Relaxed structures from a DFT study of the reaction 2 N (adatoms) → N2(g) (desorption of a group V dimer) at two adatoms in neighbouring hollows (bare N and bare N) on clean GaN(0001) with N adatoms, strained by +3.0% in its plane

They can include metastable forms and reference structures, such as a clean host or a free molecule. Learned potentials proposed many of the starting structures, and made any amorphous part.

A slab (B3F9Ga48H9N51), relaxed in r2SCAN+rVV10 with the first 45 atoms held:
120
Lattice="11.3353 0 0 -5.6676 9.8166 0 0 0 27.5" pbc="T T F"
F 3.201 1.156 6
F 8.734 2.194 6
F -0.599 3.195 6
F -2.467 4.428 6
F 3.067 5.466 6
F 5.068 6.467 6
F 3.201 7.7 6
F -2.601 8.738 6
F -0.599 9.739 6
B 3.778 0 6.457
B -1.889 3.272 6.457
B 3.778 6.544 6.457
H 9.446 0 6.987
H 0.945 1.636 6.987
H 6.612 1.636 6.987
H 3.778 3.272 6.987
H 0.945 4.908 6.987
H 6.612 4.908 6.987
H -1.889 6.544 6.987
H -4.723 8.181 6.987
H 0.945 8.181 6.987
N 3.778 0 7.997
N 9.446 0 7.997
N 0.945 1.636 7.997
N 6.612 1.636 7.997
N -1.889 3.272 7.997
N 3.778 3.272 7.997
N 0.945 4.908 7.997
N 6.612 4.908 7.997
N -1.889 6.544 7.997
N 3.778 6.544 7.997
N -4.723 8.181 7.997
N 0.945 8.181 7.997
Ga 1.889 0 8.622
Ga 7.557 0 8.622
Ga -0.945 1.636 8.622
Ga 4.723 1.636 8.622
Ga 1.889 3.272 8.622
Ga 7.557 3.272 8.622
Ga -0.945 4.908 8.622
Ga 4.723 4.908 8.622
Ga -3.778 6.544 8.622
Ga 1.889 6.544 8.622
Ga -0.945 8.181 8.622
Ga 4.723 8.181 8.622
N 7.569 0.013 10.562
N 4.725 1.641 10.556
N 10.386 1.627 10.585
N 1.89 3.275 10.558
N 7.561 3.264 10.571
N -0.938 4.917 10.561
N 4.72 4.896 10.56
N 7.557 6.542 10.552
N 1.881 6.55 10.567
N -0.943 8.168 10.565
N 4.728 8.196 10.566
N -3.798 9.81 10.567
Ga 3.774 0.004 11.149
Ga 0.946 1.641 11.174
Ga 6.593 1.64 11.193
Ga -1.874 3.291 11.178
Ga 3.785 3.258 11.205
Ga 0.939 4.912 11.183
Ga 6.607 4.9 11.162
Ga -1.892 6.531 11.188
Ga 3.79 6.551 11.153
Ga 0.947 8.2 11.163
Ga 6.604 8.164 11.194
Ga 3.783 9.803 11.214
N 0.944 1.645 13.114
N 6.575 1.648 13.133
N 3.78 3.241 13.14
N 0.955 4.938 13.123
N 6.606 4.876 13.075
N -1.9 6.524 13.131
N 3.796 6.56 13.088
N 6.606 8.126 13.142
N 0.951 8.243 13.097
N -1.922 9.801 13.076
N -1.841 3.314 13.157
N 3.788 9.801 13.211
Ga 1.914 6.581 13.642
Ga -0.932 1.653 13.666
Ga 7.551 3.269 13.678
Ga 4.713 4.89 13.731
Ga -0.971 8.185 13.657
Ga -3.791 9.783 13.671
Ga 7.525 0.081 13.756
Ga 1.924 3.314 13.771
Ga -0.878 4.998 13.847
Ga 7.535 6.46 13.772
Ga 4.767 8.1 13.841
Ga 4.654 1.58 13.879
N 1.88 6.684 15.544
N 1.791 0.023 15.585
N 7.66 3.234 15.589
N 4.767 5.077 15.58
N -0.881 8.119 15.562
N 10.378 1.645 15.747
N 1.775 3.287 15.67
N 7.513 6.361 15.69
N 7.564 0.087 15.804
N 4.661 1.33 15.767
Ga 0.976 1.664 15.905
N -0.876 5.013 15.93
N 4.776 8.157 15.915
Ga 0.939 8.261 15.874
Ga -1.843 3.361 15.969
Ga 3.784 9.788 16.01
Ga 6.549 4.745 16.293
Ga 6.302 1.994 16.444
Ga 1.292 4.98 16.431
Ga 3.661 6.468 16.356
Ga -2.01 6.739 16.421
Ga -4.437 8.118 16.426
Ga -2.004 9.586 16.36
Ga 4.046 3.897 17.078
N -2.8 8.192 17.489
N 5.819 3.442 17.594
N 2.796 5.214 17.636

A slab (B3F9Ga48H9N49), relaxed in r2SCAN+rVV10 with the first 45 atoms held:
118
Lattice="11.3353 0 0 -5.6676 9.8166 0 0 0 27.5" pbc="T T F"
F 3.201 1.156 6
F 8.734 2.194 6
F -0.599 3.195 6
F -2.467 4.428 6
F 3.067 5.466 6
F 5.068 6.467 6
F 3.201 7.7 6
F -2.601 8.738 6
F -0.599 9.739 6
B 3.778 0 6.457
B -1.889 3.272 6.457
B 3.778 6.544 6.457
H 9.446 0 6.987
H 0.945 1.636 6.987
H 6.612 1.636 6.987
H 3.778 3.272 6.987
H 0.945 4.908 6.987
H 6.612 4.908 6.987
H -1.889 6.544 6.987
H -4.723 8.181 6.987
H 0.945 8.181 6.987
N 3.778 0 7.997
N 9.446 0 7.997
N 0.945 1.636 7.997
N 6.612 1.636 7.997
N -1.889 3.272 7.997
N 3.778 3.272 7.997
N 0.945 4.908 7.997
N 6.612 4.908 7.997
N -1.889 6.544 7.997
N 3.778 6.544 7.997
N -4.723 8.181 7.997
N 0.945 8.181 7.997
Ga 1.889 0 8.622
Ga 7.557 0 8.622
Ga -0.945 1.636 8.622
Ga 4.723 1.636 8.622
Ga 1.889 3.272 8.622
Ga 7.557 3.272 8.622
Ga -0.945 4.908 8.622
Ga 4.723 4.908 8.622
Ga -3.778 6.544 8.622
Ga 1.889 6.544 8.622
Ga -0.945 8.181 8.622
Ga 4.723 8.181 8.622
N 1.879 0.005 10.557
N 7.565 0.004 10.565
N 4.728 1.645 10.559
N 10.383 1.632 10.571
N 1.891 3.282 10.558
N 7.548 3.264 10.576
N -0.941 4.912 10.569
N 4.72 4.897 10.569
N 1.891 6.54 10.574
N 7.552 6.538 10.554
N -0.933 8.174 10.563
N 4.724 8.187 10.565
Ga 3.781 0.011 11.157
Ga 0.94 1.645 11.154
Ga 6.595 1.632 11.199
Ga 3.786 3.26 11.203
Ga 9.442 3.277 11.174
Ga 0.941 4.914 11.192
Ga 6.596 4.894 11.183
Ga -1.889 6.547 11.158
Ga 3.793 6.545 11.181
Ga 0.959 8.18 11.174
Ga 6.607 8.185 11.17
Ga 3.79 9.808 11.204
N 3.775 0 13.09
N 6.585 1.622 13.148
N 0.937 1.659 13.08
N 3.768 3.238 13.145
N 6.583 4.884 13.121
N 3.807 6.548 13.141
N -1.899 6.558 13.097
N -4.71 8.176 13.096
N 0.976 8.192 13.114
N -1.889 3.292 13.157
N 0.93 4.924 13.155
N 3.81 9.811 13.166
Ga 1.882 0.024 13.695
Ga 7.568 0.032 13.737
Ga -0.908 1.647 13.705
Ga 1.893 3.25 13.73
Ga 7.517 3.238 13.729
Ga -0.977 4.973 13.735
Ga 7.543 6.54 13.677
Ga 1.941 6.554 13.724
Ga -0.944 8.2 13.669
Ga 4.668 4.878 13.782
Ga 4.798 8.139 13.832
Ga 4.694 1.587 13.878
N 1.827 0.127 15.573
N 7.498 6.473 15.593
N -0.847 8.188 15.584
N -0.968 1.684 15.717
N 1.837 3.315 15.68
N 7.555 3.273 15.705
N 4.704 4.809 15.728
N 1.89 6.527 15.702
N 1.974 9.764 15.703
N 4.629 1.508 15.823
N -1.005 5.003 15.82
N 4.897 8.218 15.812
Ga 6.568 4.875 15.933
Ga 0.994 8.17 15.927
Ga 9.407 3.317 15.984
Ga 0.921 4.941 15.976
Ga 3.849 9.779 16.002
Ga 0.974 1.667 16.392
Ga 3.751 3.185 16.443
Ga -2.054 6.835 16.389
Ga -4.476 8.24 16.375
Ga -2.031 9.656 16.38
Ga 6.533 1.569 16.859
Ga 3.87 6.507 16.86
N -2.845 8.23 17.465
